Relaxed point defects in YMoN2 (Pnma)

Each is one defect in a periodic cell, named by the atoms that it adds and removes. Nearby atoms may have rearranged, and its site needn't be the most stable one. Unless it was free, the lattice is the bulk crystal's, which may come from another functional.

Si in place of one N atom (Mo24N47SiY24), relaxed in r2SCAN:
96
Lattice="-5.7046 -9.5689 0 0 -19.1378 0 11.4093 9.5689 10.5476" pbc="T T T"
N -1.358 -18.34 0.087
N -1.367 -15.143 0.073
N -1.361 -11.966 0.07
N -1.363 -8.771 0.072
N -1.361 -5.577 0.07
N -1.367 -2.4 0.073
Mo -2.475 -23.132 0.977
Mo -2.464 -19.942 0.975
Mo -2.464 -16.739 0.975
Mo -2.475 -13.549 0.977
Mo -2.481 -10.387 0.951
Mo -2.481 -7.156 0.951
Y 0.457 -15.123 1.511
Y 0.46 -11.959 1.549
Y 0.482 -8.771 1.539
Y 0.46 -5.584 1.549
Y 0.457 -2.42 1.511
Y 0.464 -18.34 1.573
N -0.954 -19.955 2.599
N -0.954 -16.725 2.599
N 1.947 -16.7 2.591
N 1.913 -13.551 2.633
N -0.948 -13.54 2.634
N -0.902 -10.382 2.616
N 1.925 -10.364 2.645
N -0.902 -7.161 2.616
N 1.925 -7.179 2.645
N -0.948 -4.003 2.634
N 1.913 -3.992 2.633
N 1.947 -0.843 2.591
Y 3.472 0.797 3.595
Y 3.292 -15.16 3.732
Y 3.267 -11.978 3.727
Y 3.293 -8.771 3.724
Y 3.267 -5.565 3.727
Y 3.292 -2.383 3.732
Mo 0.283 -20.162 4.239
Mo 0.283 -16.518 4.239
Mo 0.342 -13.523 4.303
Mo 0.378 -10.363 4.31
Mo 0.378 -7.18 4.31
Mo 0.342 -4.02 4.303
Si 1.391 -18.34 5.064
N 1.439 -15.076 5.198
N 1.468 -11.96 5.207
N 1.482 -8.771 5.205
N 1.468 -5.583 5.207
N 1.439 -2.467 5.198
N 4.229 -16.754 5.344
N 4.229 -0.789 5.344
N 4.21 -13.576 5.361
N 4.196 -10.392 5.353
N 4.196 -7.15 5.353
N 4.21 -3.967 5.361
Mo 5.34 0.797 6.24
Mo 5.332 -15.162 6.251
Mo 5.312 -12.007 6.276
Mo 5.144 -8.771 6.341
Mo 5.312 -5.536 6.276
Mo 5.332 -2.381 6.251
Y 2.395 -13.541 6.831
Y 2.383 -10.378 6.823
Y 2.383 -7.165 6.823
Y 2.395 -4.002 6.831
Y 2.443 -19.996 6.901
Y 2.443 -16.684 6.901
N 3.792 -18.34 7.922
N 6.644 -15.16 7.919
N 3.802 -15.133 7.919
N 3.787 -11.962 7.919
N 6.651 -11.98 7.933
N 3.783 -8.771 7.928
N 6.643 -8.771 7.924
N 3.787 -5.581 7.919
N 6.651 -5.563 7.933
N 3.802 -2.41 7.919
N 6.644 -2.383 7.919
N 6.641 0.797 7.908
Y 5.269 -16.749 9.008
Y 5.267 -13.56 9.006
Y 5.283 -10.379 9.019
Y 5.283 -7.164 9.019
Y 5.267 -3.983 9.006
Y 5.269 -0.794 9.008
Mo 8.202 -11.975 9.596
Mo 8.201 -8.771 9.587
Mo 8.202 -5.568 9.596
Mo 8.204 -2.393 9.573
Mo 8.199 0.797 9.585
Mo 8.204 3.987 9.573
N 7.092 -13.558 10.475
N 7.101 -10.371 10.481
N 7.101 -7.172 10.481
N 7.092 -3.985 10.475
N 7.09 -0.797 10.47
N 7.09 2.392 10.47
